Relaxed surfaces of ZrRuIr2 (P4/mmm)

Miller indices refer to the conventional cell with roughly a = 4.0 Å, c = 4.0 Å. A slab's termination, or an adsorbate's site, needn't be the most stable one. Unless it was free, the lattice is the bulk crystal's, which may come from another functional.

A (111) slab (14 Ir, 7 Ru and 7 Zr atoms), relaxed in r2SCAN:
28
Lattice="5.5825 0 0 2.7836 4.839 0 0 0 28.6804" pbc="T T F"
Zr 0.004 0.003 7.539
Ir 2.809 0.018 7.587
Ir 1.416 2.426 7.587
Ru 4.207 2.433 7.583
Ru 6.976 4.035 9.747
Zr 2.754 1.593 9.817
Ir 5.546 1.586 9.77
Ir 4.14 4.017 9.77
Ru 1.371 0.793 12.056
Ir 4.177 0.798 12.053
Ir 2.774 3.223 12.053
Zr 5.572 3.223 12.075
Ru 4.168 2.411 14.34
Ir 6.959 2.411 14.34
Ir 5.56 4.83 14.34
Zr 8.351 4.83 14.34
Zr 2.763 1.598 16.605
Ir 5.561 1.599 16.627
Ir 4.159 4.024 16.627
Ru 6.964 4.028 16.625
Ru 1.36 0.787 18.933
Ir 4.196 0.805 18.91
Ir 2.789 3.236 18.91
Zr 5.582 3.229 18.864
Ru 4.129 2.388 21.097
Ir 6.919 2.395 21.094
Ir 5.526 4.803 21.094
Zr 8.331 4.819 21.142

A (110) slab (24 Ir, 12 Ru and 12 Zr atoms), relaxed in r2SCAN:
48
Lattice="5.5901 0 0 0 7.884 0 0 0 31.7703" pbc="T T F"
Ir 1.432 5.913 7.687
Ir 4.158 5.913 7.687
Zr 0 0.009 8.967
Zr 0 3.933 8.967
Ru 2.795 3.996 8.983
Ru 2.795 7.83 8.983
Ir 1.425 1.971 10.224
Ir 4.165 1.971 10.224
Ir 1.391 5.913 10.313
Ir 4.199 5.913 10.313
Ru 0 0.014 11.676
Zr 2.795 0.023 11.727
Ru 0 3.928 11.676
Zr 2.795 3.919 11.727
Ir 1.39 1.971 13.091
Ir 4.2 1.971 13.091
Ir 1.389 5.913 13.079
Ir 4.201 5.913 13.079
Zr 0 3.956 14.501
Ru 2.795 3.957 14.488
Zr 0 7.87 14.501
Ru 2.795 7.869 14.488
Ir 1.398 1.971 15.866
Ir 4.192 1.971 15.866
Ir 1.397 5.913 15.905
Ir 4.193 5.913 15.905
Ru 0 0.015 17.283
Zr 2.795 0.014 17.269
Ru 0 3.927 17.283
Zr 2.795 3.928 17.269
Ir 1.406 1.971 18.691
Ir 4.184 1.971 18.691
Ir 1.405 5.913 18.679
Ir 4.185 5.913 18.679
Zr 0 3.965 20.043
Zr 0 7.861 20.043
Ru 2.795 3.956 20.094
Ru 2.795 7.87 20.094
Ir 1.404 1.971 21.458
Ir 4.186 1.971 21.458
Ir 1.37 5.913 21.546
Ir 4.22 5.913 21.546
Ru 0 0.054 22.788
Ru 0 3.888 22.788
Zr 2.795 3.951 22.803
Zr 2.795 7.875 22.803
Ir 1.363 1.971 24.083
Ir 4.227 1.971 24.083

A (101) slab (24 Ir, 12 Ru and 12 Zr atoms), relaxed in r2SCAN:
48
Lattice="5.5825 0 0 0 7.9056 0 0 0 31.7473" pbc="T T F"
Ir 1.407 5.929 7.69
Ru 4.268 5.929 7.713
Zr 2.757 0.029 8.947
Zr 2.757 3.924 8.947
Ir 5.566 3.981 8.981
Ir 5.566 7.877 8.981
Ru 1.356 1.976 10.22
Ir 4.192 1.976 10.226
Ru 1.385 5.929 10.27
Ir 4.136 5.929 10.28
Zr 5.564 0.011 11.721
Zr 5.564 3.942 11.721
Ir 2.776 3.961 11.665
Ir 2.776 7.897 11.665
Ir 1.386 1.976 13.072
Ru 4.146 1.976 13.071
Ir 1.385 5.929 13.078
Ru 4.152 5.929 13.089
Zr 2.766 3.96 14.488
Ir 5.558 3.959 14.477
Zr 2.766 7.898 14.488
Ir 5.558 7.899 14.477
Ru 1.367 1.976 15.846
Ir 4.159 1.976 15.85
Ru 1.37 5.929 15.902
Ir 4.161 5.929 15.898
Ir 2.762 0.006 17.27
Zr 5.555 0.007 17.259
Ir 2.762 3.947 17.27
Zr 5.555 3.945 17.259
Ir 1.353 1.976 18.67
Ru 4.169 1.976 18.658
Ir 1.352 5.929 18.676
Ru 4.174 5.929 18.677
Zr 2.756 3.963 20.026
Zr 2.756 7.895 20.026
Ir 5.544 0.008 20.082
Ir 5.544 3.945 20.082
Ru 1.353 1.976 21.477
Ir 4.184 1.976 21.468
Ru 1.382 5.929 21.527
Ir 4.128 5.929 21.522
Ir 2.754 0.028 22.766
Ir 2.754 3.924 22.766
Zr 5.563 3.982 22.8
Zr 5.563 7.876 22.8
Ru 4.052 1.976 24.034
Ir 1.33 1.976 24.057

A (212) slab (32 Ir, 16 Ru and 16 Zr atoms), relaxed in r2SCAN:
64
Lattice="5.5825 0 0 -0.0153 16.7678 0 0 0 25.528" pbc="T T F"
Ru 1.324 1.297 7.705
Ir 4.162 1.302 7.672
Zr 2.806 15.788 8.19
Zr 0.023 7.421 8.292
Ir 2.79 7.371 8.325
Ir -0.005 15.794 8.268
Ru 1.423 5.161 8.908
Ir 4.187 5.153 8.901
Ir 1.375 13.54 8.905
Ru 4.134 13.527 8.908
Ir 0.052 2.918 9.313
Zr 2.833 2.805 9.484
Zr 0.001 11.177 9.492
Ir 2.773 11.213 9.557
Ru 4.169 0.446 10.111
Ir 1.456 0.465 10.12
Ru 1.454 8.886 10.063
Ir 4.184 8.886 10.072
Ir 0.04 6.55 10.8
Zr 0.021 14.917 10.848
Ir 2.816 14.927 10.783
Zr 2.835 6.543 10.865
Ru 1.391 12.563 11.438
Ir 1.421 4.208 11.458
Ru 4.203 4.2 11.464
Ir 4.222 12.582 11.453
Zr 0.018 1.887 12.06
Ir 2.809 1.87 12.072
Ir 0.011 10.259 12.057
Zr 2.806 10.254 12.116
Ir 1.41 7.92 12.762
Ru 4.214 7.926 12.751
Ru 1.383 16.307 12.777
Ir 4.188 16.313 12.766
Zr 2.792 13.979 13.412
Zr 0.013 5.578 13.468
Ir 2.804 5.595 13.456
Ir 0.004 13.973 13.471
Ru 1.41 3.265 14.064
Ir 4.192 3.257 14.07
Ir 1.376 11.651 14.075
Ru 4.206 11.67 14.09
Zr 2.778 0.921 14.663
Ir 5.573 0.915 14.728
Zr -0.006 9.316 14.68
Ir 2.782 9.306 14.745
Ru 1.444 7.018 15.417
Ir 4.157 7 15.408
Ir 1.414 15.346 15.456
Ru 4.144 15.347 15.465
Zr 2.78 4.66 16.044
Ir 2.824 13.019 15.971
Zr 0.014 13.056 16.036
Ir 5.561 4.547 16.215
Ir 1.426 2.312 16.627
Ru 4.19 2.304 16.62
Ru 1.464 10.705 16.619
Ir 4.223 10.693 16.623
Zr 0.008 0.044 17.236
Ir 2.823 0.094 17.203
Ir 0.02 8.439 17.26
Zr 2.792 8.444 17.338
Ru 4.289 6.168 17.823
Ir 1.451 6.163 17.856
